Relaxed surfaces of SbTe2Po2 (R-3m)

Miller indices refer to the conventional cell with roughly a = 4.6 Å, c = 27.9 Å. A slab's termination, or an adsorbate's site, needn't be the most stable one. Unless it was free, the lattice is the bulk crystal's, which may come from another functional.

A (01-15) slab (10 Po, 5 Sb and 10 Te atoms), relaxed in r2SCAN+rVV10:
25
Lattice="4.5659 0 0 2.2829 11.384 0 0 0 27.4016" pbc="T T F"
Po 2.279 2.179 7.042
Po 4.561 0.109 7.271
Te 4.555 8.747 7.28
Te 4.556 4.486 7.474
Sb 2.281 6.762 7.481
Te 2.278 6.649 10.346
Po 4.562 0.044 10.442
Sb 4.562 4.44 10.423
Po 4.562 9.109 10.446
Te 2.278 2.408 10.627
Po 4.566 9.066 13.554
Te 4.566 0.094 13.687
Sb 2.283 2.227 13.701
Te 4.566 4.361 13.714
Po 2.283 6.773 13.847
Te 2.288 2.047 16.775
Sb 0.004 0.015 16.979
Po 4.57 4.411 16.959
Po 2.287 6.73 16.956
Te 4.57 9.19 17.055
Sb 4.568 9.077 19.921
Te 2.293 11.353 19.928
Po 4.571 4.346 20.13
Te 2.294 7.092 20.122
Po 2.287 2.276 20.36

A (01-12) slab (16 Po, 8 Sb and 16 Te atoms), relaxed in r2SCAN+rVV10:
40
Lattice="9.1318 0 0 0 9.6494 0 0 0 29.5151" pbc="T T F"
Sb 0 9.458 7.684
Po 4.566 4.996 8.22
Te 2.175 7.671 8.172
Te 6.957 7.671 8.172
Po 0 5.333 8.494
Po 2.281 3.347 9.334
Po 6.851 3.347 9.334
Te 4.566 0.768 10.224
Te 0 0.97 10.245
Sb 2.371 8.521 11.026
Sb 6.76 8.521 11.026
Te 4.566 6.587 11.708
Te 0 6.614 11.876
Po 2.252 4.287 12.392
Po 6.88 4.287 12.392
Po 4.566 2.093 13.082
Po 0 2.211 13.463
Te 2.267 9.508 14.077
Te 6.864 9.508 14.077
Sb 0 7.474 14.746
Sb 4.566 7.503 14.769
Te 2.299 5.47 15.438
Te 6.833 5.47 15.438
Po 4.566 3.118 16.052
Po 0 3.235 16.433
Po 2.314 1.041 17.123
Po 6.818 1.041 17.123
Te 4.566 8.364 17.64
Te 0 8.391 17.808
Sb 2.194 6.457 18.489
Sb 6.937 6.457 18.489
Te 4.566 4.359 19.27
Te 0 4.561 19.291
Po 2.285 1.981 20.181
Po 6.847 1.981 20.181
Po 4.566 9.645 21.021
Po 0 0.332 21.295
Te 2.391 7.307 21.343
Te 6.741 7.307 21.343
Sb 4.566 5.52 21.831

A (0 1 -1 11) slab (12 Po, 6 Sb and 12 Te atoms), relaxed in r2SCAN+rVV10:
30
Lattice="4.5659 0 0 2.2829 17.2155 0 0 0 26.368" pbc="T T F"
Te 4.57 8.952 7.274
Po 2.287 1.887 7.388
Sb 2.293 10.924 7.874
Po 4.572 3.863 8.002
Te 4.568 13.111 8.629
Po 2.292 15.38 9.111
Te 2.286 5.851 9.291
Sb 4.571 7.832 9.911
Po 2.289 0.162 10.014
Te 2.287 9.932 10.55
Te 4.565 2.464 11.433
Po 4.566 12.225 11.802
Sb 2.286 4.376 12.258
Po 2.286 14.173 12.653
Te 4.564 6.357 13.147
Te 4.568 16.447 13.221
Po 2.28 8.632 13.715
Sb 4.563 1.213 14.11
Po 4.565 10.58 14.566
Te 2.284 3.125 14.935
Te 2.279 12.872 15.818
Po 4.56 5.427 16.354
Sb 4.561 14.973 16.457
Te 2.279 16.953 17.077
Po 2.274 7.424 17.257
Te 4.564 9.694 17.739
Po 2.276 1.726 18.366
Sb 2.273 11.881 18.494
Po 4.562 3.702 18.98
Te 4.562 13.853 19.094

A (11-26) slab (12 Po, 6 Sb and 12 Te atoms), relaxed in r2SCAN+rVV10:
30
Lattice="7.9084 0 0 2.6361 10.3446 0 0 0 26.0254" pbc="T T F"
Te 5.232 4.672 7.38
Po 6.61 0.55 7.509
Po 3.988 1.764 8.074
Sb 2.901 6.065 8.166
Te 7.729 7.787 8.684
Te 1.304 3.837 9.013
Po 5.235 9.494 9.115
Sb 6.702 5.361 9.854
Po 7.949 0.814 10.156
Te 3.956 6.779 10.729
Te 5.252 2.737 11.373
Po 9.143 8.651 11.605
Sb 2.728 4.221 12.094
Po 6.563 10.2 12.374
Te 7.939 5.822 12.855
Te 1.288 1.768 13.171
Po 5.299 7.735 13.651
Sb 6.498 3.369 13.931
Po 2.72 9.283 14.42
Te 3.974 4.852 14.652
Te 5.271 0.811 15.296
Po 9.186 6.776 15.869
Sb 2.525 2.228 16.171
Po 6.628 8.44 16.911
Te 7.923 3.753 17.013
Te 4.134 10.148 17.342
Sb 6.326 1.525 17.859
Po 5.239 5.826 17.951
Po 2.616 7.039 18.516
Te 3.995 2.917 18.645

A (01-18) slab (12 Po, 6 Sb and 12 Te atoms), relaxed in r2SCAN+rVV10 with the first 12 atoms held:
30
Lattice="4.5659 0 0 0 14.0481 0 0 0 29.3039" pbc="T T F"
Te 2.283 6.451 11.703
Po 0 8.799 12.376
Po 2.283 10.985 12.863
Te 0 13.333 13.536
Sb 2.283 1.384 13.926
Te 0 3.483 14.316
Po 2.283 5.831 14.988
Po 0 8.017 15.476
Te 2.283 10.365 16.149
Sb 0 12.464 16.539
Te 2.283 0.515 16.928
Po 0 2.863 17.601
Po 0 0.845 7.307
Po 2.283 2.953 7.531
Te 0 5.072 8.318
Sb 2.283 7.294 8.928
Te 0 9.298 9.191
Po 2.283 11.78 9.803
Po 0 14.006 10.284
Te 2.283 2.229 10.995
Sb 0 4.301 11.234
Po 2.283 5.112 18.152
Te 0 7.559 18.829
Sb 2.283 9.725 19.298
Te 0 11.781 19.53
Po 2.283 0.081 20.575
Po 0 2.137 20.682
Te 2.283 4.76 21.181
Sb 0 6.952 21.648
Te 2.283 8.963 22.088

A (12-35) slab (16 Po, 8 Sb and 16 Te atoms), relaxed in r2SCAN+rVV10:
40
Lattice="9.6494 0 0 1.0802 12.0318 0 0 0 24.496" pbc="T T F"
Po 5.062 3.722 7.013
Po 3.428 1.287 7.333
Te 7.53 6.305 7.262
Te 1.928 11.121 7.445
Sb 9.415 8.559 7.522
Po 3.223 5.723 8.256
Po 5.312 8.01 8.345
Te 0.608 3.312 8.434
Sb 8.645 0.924 8.722
Te 7.567 10.323 8.656
Sb 8.505 5.074 9.897
Po 3.216 9.977 9.943
Te 0.921 7.558 9.988
Po 4.093 0.499 10.168
Te 6.446 2.909 10.218
Te 9.38 0.19 11.439
Po 4.146 4.85 11.542
Po 2.077 2.481 11.64
Sb 8.539 9.448 11.64
Te 6.622 7.193 11.73
Te 9.436 4.36 12.766
Sb 7.519 2.105 12.856
Po 4.332 9.073 12.856
Po 2.263 6.703 12.954
Te 6.678 11.364 13.057
Te 9.612 8.644 14.278
Po 2.316 11.055 14.328
Te 5.488 3.996 14.508
Po 3.192 1.577 14.553
Sb 7.553 6.479 14.599
Te 8.491 1.231 15.84
Sb 7.413 10.629 15.774
Te 5.8 8.241 16.062
Po 1.097 3.543 16.151
Po 3.186 5.83 16.24
Sb 6.643 2.995 16.974
Te 4.48 0.433 17.051
Te 8.528 5.248 17.234
Po 2.981 10.267 17.163
Po 1.346 7.831 17.483
